Relaxed structures from a DFT study of these cases:
- the reaction C4H9S* + H2O → BuSH + OH* at a full inhibitor layer of butanethiol (bound by BuSH + OH* → C4H9S* + H2O; 5.6 per nm²) on Cu2O(100) with 5.6 bridging OH per nm² (a model of copper's native oxide)
- H2O adsorbed on a full inhibitor layer of butanethiol (bound by BuSH + OH* → C4H9S* + H2O; 5.6 per nm²) on Cu2O(100) with 5.6 bridging OH per nm² (a model of copper's native oxide)

They can include metastable forms and reference structures, such as a clean host or a free molecule. Learned potentials proposed many of the starting structures, and made any amorphous part.

A slab (C28Cu64H72O33S7), relaxed in r2SCAN+rVV10 with the first 56 atoms held:
204
Lattice="11.9648 0 0 0 11.9648 0 0 0 30" pbc="T T F"
H 2.984 0.804 6.008
H 8.967 0.816 6.012
H 5.975 3.802 6.002
H 11.955 3.81 6.005
H 2.991 6.791 6.003
H 8.97 6.787 6
H -0.001 9.783 6.015
H 5.982 9.79 6.003
O 5.976 2.989 6.521
O 11.957 2.994 6.521
O 2.989 5.976 6.522
O 8.971 5.975 6.521
O 5.98 8.975 6.521
O 11.962 8.967 6.53
O 2.984 11.954 6.526
O 8.966 11.963 6.525
Cu 1.565 0.014 7.71
Cu 4.402 0.014 7.711
Cu 7.549 0.019 7.712
Cu 10.384 0.017 7.71
Cu 1.411 3.013 7.706
Cu 4.558 3.011 7.706
Cu 7.394 3.013 7.707
Cu 10.54 3.014 7.707
Cu 1.57 6.001 7.706
Cu 4.406 5.999 7.708
Cu 7.552 5.999 7.706
Cu 10.388 6.001 7.708
Cu 1.416 8.988 7.714
Cu 4.563 8.997 7.706
Cu 7.397 8.995 7.708
Cu 10.542 8.988 7.713
O 5.975 0.001 8.656
O 2.984 2.988 8.651
O 8.967 2.99 8.653
O 5.98 5.982 8.652
O 11.962 5.983 8.652
O 2.992 8.972 8.655
O 8.968 8.971 8.656
O 11.957 11.963 8.655
Cu 2.983 1.487 9.714
Cu 5.978 1.505 9.71
Cu 8.969 1.488 9.714
Cu 11.958 1.503 9.708
Cu 2.985 4.491 9.708
Cu 5.98 4.481 9.716
Cu 8.97 4.493 9.71
Cu 11.96 4.482 9.714
Cu 2.989 7.469 9.715
Cu 5.978 7.486 9.708
Cu 8.969 7.469 9.718
Cu 11.961 7.485 9.71
Cu 2.986 10.476 9.71
Cu 5.977 10.464 9.717
Cu 8.969 10.476 9.71
Cu 11.958 10.46 9.715
O 5.974 2.991 10.789
O 11.915 2.99 10.78
O 3.007 5.977 10.789
O 8.994 5.979 10.797
O 6.013 8.971 10.797
O 11.963 8.969 10.799
O 3.015 11.961 10.79
O 8.964 11.962 10.796
Cu 1.451 2.981 11.833
Cu 4.507 5.984 11.848
Cu 7.495 0.004 11.897
Cu 4.482 2.98 11.852
Cu 7.45 2.976 11.871
Cu 10.431 2.972 11.864
Cu 1.535 5.972 11.885
Cu 7.516 5.98 11.885
Cu 10.49 5.974 11.866
Cu 1.507 8.964 11.853
Cu 4.531 8.975 11.881
Cu 7.505 8.987 11.875
Cu 10.499 8.98 11.913
Cu 1.531 11.947 11.866
Cu 10.463 11.948 11.858
Cu 4.501 11.96 11.867
O 5.986 0.012 12.937
O 2.958 2.971 12.864
O 8.936 2.957 12.928
O 0.027 5.968 12.921
O 5.999 5.979 12.909
O 3.012 8.977 12.903
O 0.015 11.927 12.887
O 8.989 9.014 12.953
Cu 0.048 1.539 13.827
Cu 0.027 4.368 13.834
Cu 3.214 4.531 13.835
Cu 3.137 1.415 13.857
Cu 9.128 1.397 13.937
Cu 6.121 4.41 13.913
Cu 9.145 4.527 13.912
Cu 3.14 7.401 13.89
Cu 9.155 7.411 13.899
Cu 6.193 7.532 13.916
Cu 0.146 7.56 13.894
Cu 0.174 10.372 13.9
Cu 6.183 10.402 13.909
Cu 3.092 10.541 13.918
Cu 6.131 1.565 13.956
Cu 9.166 10.576 13.969
O 0.106 2.947 15.025
S 3.524 0.031 15.417
S 3.52 5.94 15.396
S 9.644 5.969 15.395
S 0.642 8.964 15.425
S 6.625 8.974 15.422
S 9.623 0.037 15.5
H 11.25 2.928 15.536
S 6.573 3.012 15.455
H 1.131 5.931 15.776
H 4.294 8.803 16.071
H 1.193 11.853 16.106
H 4.268 2.805 16.174
H 7.379 5.74 16.23
H 10.31 8.775 16.187
H 7.315 11.79 16.216
C 2.001 5.82 16.43
H 1.942 3.682 16.512
C 2.124 0.155 16.615
C 5.22 9.01 16.614
C 8.248 0.071 16.73
C 5.198 3.068 16.683
C 8.337 5.989 16.692
C 11.255 9.025 16.677
H 2.061 1.207 16.903
H 5.12 4.11 17.002
H 5.161 10.036 16.985
H 11.195 10.066 17.002
H 8.179 1.105 17.072
H 2.02 6.689 17.092
H 8.28 7.019 17.052
C 1.909 4.525 17.211
H 11.743 4.69 17.308
H 5.463 7.003 17.314
H 8.733 4.005 17.402
H 5.497 1.109 17.501
H 11.504 7.059 17.487
H 8.562 10.061 17.503
H 2.39 10.181 17.481
C 5.427 8.014 17.736
C 8.689 5.024 17.808
C 11.544 8.094 17.839
C 2.383 11.225 17.813
C 5.469 2.145 17.856
H 0.29 2.333 17.941
H 2.764 4.427 17.888
C 8.512 11.086 17.883
C 0.603 4.475 17.997
H 9.691 5.256 18.188
H 6.395 8.192 18.22
H 0.601 8.266 18.199
H 3.384 11.433 18.21
H 6.461 2.364 18.27
H 3.344 8.049 18.256
H 9.491 11.311 18.325
H 3.432 2.059 18.541
H 6.46 10.963 18.512
H 0.35 11.223 18.523
H 6.687 4.846 18.578
H 9.544 8.123 18.63
C 0.358 3.138 18.678
H 0.599 5.279 18.742
C 4.31 8.097 18.772
C 1.353 11.413 18.923
C 4.42 2.29 18.954
C 7.689 5.079 18.957
C 10.565 8.292 18.991
C 7.435 11.19 18.959
H 1.356 0.494 19.245
H 7.372 0.262 19.305
H 11.392 3.144 19.251
H 4.377 3.337 19.276
H 4.316 6.008 19.336
H 7.636 6.104 19.342
H 4.341 9.078 19.262
H 10.6 9.338 19.316
H 1.171 2.893 19.369
H 8.129 3.097 19.724
C 4.391 6.99 19.812
H 7.712 9.224 19.84
H 1.62 9.458 19.83
H 4.743 0.349 19.873
H 10.762 6.329 19.898
C 8.052 4.126 20.087
C 7.677 10.271 20.149
C 1.616 10.511 20.122
C 4.696 1.402 20.16
C 10.846 7.381 20.178
H 5.341 7.023 20.351
H 9.019 4.39 20.525
H 3.587 7.068 20.547
H 5.653 1.657 20.624
H 11.856 7.54 20.564
H 8.629 10.501 20.635
H 2.589 10.73 20.569
H 3.918 1.507 20.919
H 7.308 4.144 20.886
H 6.887 10.373 20.896
H 0.856 10.641 20.896
H 10.144 7.565 20.995
